Relaxed structures: amorphous Zn43Ge30W20In7 oxide

A learned potential made each cell by melting and quenching, and DFT then relaxed it at 0 K.

A cell of the glass, with its volume free (Ge11In2O65W8Zn16), relaxed in r2SCAN+rVV10:
102
Lattice="11.1793 0 0 0 11.1793 0 0 0 11.1793" pbc="T T T"
O 0.482 6.734 0.124
O 5.217 8.453 0.123
In 5.772 1.882 0.566
O 5.007 11.123 0.572
O 8.466 0.029 0.669
O 8.982 5.907 1.143
O 5.917 6.203 1.107
W 10.404 4.849 1.169
O 3.32 4.563 1.265
Ge 1.063 7.104 1.736
O 2.758 7.519 1.766
O 5.715 3.39 1.993
O 9.914 3.43 1.996
O 0.09 8.428 2.237
Zn 7.414 6.165 2.265
Zn 4.387 6.289 2.299
O 6.557 0.962 2.438
O 0.526 5.512 2.352
W 8.07 11.016 2.359
O 7.158 9.499 2.469
Zn 4.597 0.216 2.569
Ge 4.048 3.54 2.608
O 2.897 10.279 2.614
O 3.523 1.902 2.883
Ge 3.224 8.67 3.127
O 9.699 10.459 3.094
O 0.551 1.634 3.248
O 4.868 8.066 3.161
O 8.671 1.556 3.446
Zn 7.077 2.853 3.363
O 7.519 4.713 3.649
Zn 1.951 0.415 3.678
O 4.127 4.936 3.696
Ge 10.671 9.132 3.728
O 7.14 7.248 3.978
O 5.121 10.415 4.161
W 10.312 1.954 4.264
O 2.464 7.61 4.314
W 6.218 9.02 4.43
O 0.801 9.979 4.468
O 9.784 7.903 4.588
O 10.386 3.58 4.808
Ge 7.408 5.797 5.014
O 7.676 9.924 4.978
O 6.472 2.208 5.094
O 2.379 0.812 5.568
Zn 4.3 5.197 5.641
O 10.471 0.954 5.771
O 3.76 3.362 5.887
O 8.939 5.787 5.866
O 5.556 8.413 5.961
O 0.573 6.995 6.108
Ge 2.228 7.59 6.053
O 6.12 5.662 6.203
Zn 0.744 10.435 6.318
W 9.963 7.374 6.495
W 3.471 1.785 6.612
O 2.393 9.191 6.665
W 6.945 1.927 6.771
Zn 8.382 9.846 6.835
O 5.037 0.962 6.916
O 8.456 2.886 6.857
O 3.197 6.34 6.857
O 10.288 9.148 6.908
O 8.139 7.929 7.162
O 7.651 0.356 7.266
Zn 6.221 7.333 7.421
Zn 9.538 4.409 7.538
Zn 10.644 1.411 7.663
O 6.077 3.026 8.037
O 11.142 3.317 8.038
O 10.145 6.295 7.986
O 0.903 11.137 8.092
O 2.703 2.102 8.165
Zn 2.517 6.198 8.73
In 2.225 9.572 8.716
O 1.284 7.649 8.872
O 4.374 8.887 8.861
O 8.232 4.773 9.069
O 9.715 0.918 9.237
Zn 8.514 6.772 9.241
O 6.546 7.073 9.312
Ge 6.883 3.766 9.436
Ge 0.728 3.358 9.598
O 2.22 4.403 9.637
O 6.575 10.525 9.581
Zn 8.065 0.511 9.875
O 3.389 10.85 9.878
Zn 0.019 0.074 9.994
Zn 2.814 1.415 10.048
O 9.538 8.146 10.018
Ge 0.058 8.049 10.128
O 5.575 4.679 10.209
W 5.033 9.914 10.224
O 3.772 6.236 10.327
O 7.269 2.342 10.425
O 1.007 1.873 10.466
O 0.805 9.603 10.532
O 4.089 2.631 10.731
O 10.794 4.28 10.658
Ge 3.755 4.384 10.708
Ge 5.487 6.734 10.662

A cell of the glass, with its volume free (Ge11In4O65W7Zn16), relaxed in r2SCAN+rVV10:
103
Lattice="11.1057 0 0 0 11.1057 0 0 0 11.1057" pbc="T T T"
O 1.659 4.475 0.247
O 0.052 6.716 0.213
O 4.588 4.166 0.324
Ge 1.834 0.462 0.368
O 0.086 0.59 0.369
O 8.527 7.224 0.475
Ge 3.029 3.412 0.603
Zn 11.101 3.622 0.631
Zn 6.444 8.454 0.648
O 8.964 10.432 0.577
O 5.528 0.795 0.91
O 4.647 9.322 0.86
Ge 5.774 5.252 1.001
O 2.574 7.62 1.033
O 2.716 1.759 1.206
O 7.131 4.164 1.284
O 9.776 4.769 1.4
O 8.877 1.932 1.482
W 9.953 6.811 1.506
O 1.831 10.219 1.609
Zn 10.776 10.187 1.584
W 3.281 8.986 1.9
O 10.288 8.418 2.215
O 0.338 2.614 2.341
O 6.946 8.701 2.429
O 2.908 3.921 2.499
Ge 8.397 4.426 2.471
O 5.379 5.819 2.616
W 5.392 0.827 2.672
Zn 8.216 9.985 2.867
O 8.497 6.135 3.005
O 0.161 6.156 3.034
O 3.982 10.828 3.15
O 9.901 11.041 3.105
Zn 9.84 1.912 3.213
O 5.14 2.483 3.222
Ge 1.709 2.924 3.344
O 6.937 0.347 3.388
Zn 6.775 7.073 3.352
O 3.748 8.186 3.401
Zn 4.508 4.353 3.543
O 8.577 3.319 3.817
O 2.237 1.765 4.536
O 1.021 10.124 4.516
O 0.995 4.019 4.609
W 0.454 6.004 4.777
O 8.973 9.473 4.765
W 10.475 10.61 4.949
O 2.18 6.303 5.082
O 10.48 1.304 5.191
O 6.257 7.318 5.204
Zn 4.388 7.779 5.199
In 2.986 11.011 5.195
O 4.666 4.542 5.411
O 10.986 7.534 5.487
Zn 7.806 2.916 5.574
O 5.108 11.079 5.703
Zn 7.688 8.458 5.838
O 3.226 9.026 5.974
O 6.024 2.291 6.16
O 10.517 5.034 6.162
O 7.656 4.722 6.311
In 1.197 2.984 6.386
Zn 5.978 5.776 6.457
Ge 4.617 3.214 6.556
O 8.138 1.261 6.684
O 10.456 10.26 6.796
W 6.417 0.375 6.876
O 8.809 7.245 6.917
O 3.181 2.315 6.955
O 4.119 6.705 7.012
Ge 9.034 5.49 7.055
Zn 2.209 6.422 7.058
O 7.18 9.873 7.061
O 2.303 10.908 7.311
In 10.499 8.338 7.515
Zn 9.885 0.968 7.617
O 1.944 4.64 7.733
Ge 2.743 9.267 7.661
O 0.412 1.916 7.873
O 1.431 8.036 7.954
O 4.883 4.148 8.072
O 6.304 6.833 8.328
O 5.608 0.62 8.431
Zn 2.142 1.27 8.62
Ge 4.614 7.132 8.658
Ge 3.291 4.312 8.84
O 9.124 5.27 8.779
O 3.98 8.771 8.871
O 9.476 0.05 9.311
O 9.378 8.334 9.327
O 3.45 6.01 9.574
In 7.905 6.675 9.639
O 2.999 2.903 9.845
O 2.548 11.101 10.007
O 6.931 9.522 10.139
Ge 8.68 9.765 10.052
O 7.594 1.559 10.249
Zn 6.082 0.265 10.263
O 10.148 2.763 10.289
W 9.221 1.389 10.931
Zn 1.929 6.318 10.952
O 6.062 6.585 10.991
